Relaxed crystal structures

TlCl2 (I41/a), relaxed in HSEsol:
{"group": "I4_1/a", "origin": 2, "cell": {"a": 6.984, "c": 15.245}, "sites": [["Tl", "4a", 0, 0.25, 0.125], ["Tl", "4b", 0, 0.25, 0.625], ["Cl", "16f", 0.165, 0.0089, 0.2118]]}

TlMoO4 (I41/a), relaxed in HSEsol:
{"group": "I4_1/a", "origin": 2, "cell": {"a": 5.282, "c": 11.555}, "sites": [["Mo", "4a", 0, 0.25, 0.125], ["Tl", "4b", 0, 0.25, 0.625], ["O", "16f", 0.1516, 0.0155, 0.209]]}

PbMoO4 (I41/a), relaxed in HSEsol:
{"group": "I4_1/a", "origin": 2, "cell": {"a": 5.409, "c": 11.934}, "sites": [["Mo", "4a", 0, 0.25, 0.125], ["Pb", "4b", 0, 0.25, 0.625], ["O", "16f", 0.1389, 0.0174, 0.2063]]}

HgMoO4 (I41/a), relaxed in HSEsol:
{"group": "I4_1/a", "origin": 2, "cell": {"a": 5.201, "c": 11.14}, "sites": [["Mo", "4a", 0, 0.25, 0.125], ["Hg", "4b", 0, 0.25, 0.625], ["O", "16f", 0.151, 0.0112, 0.2122]]}
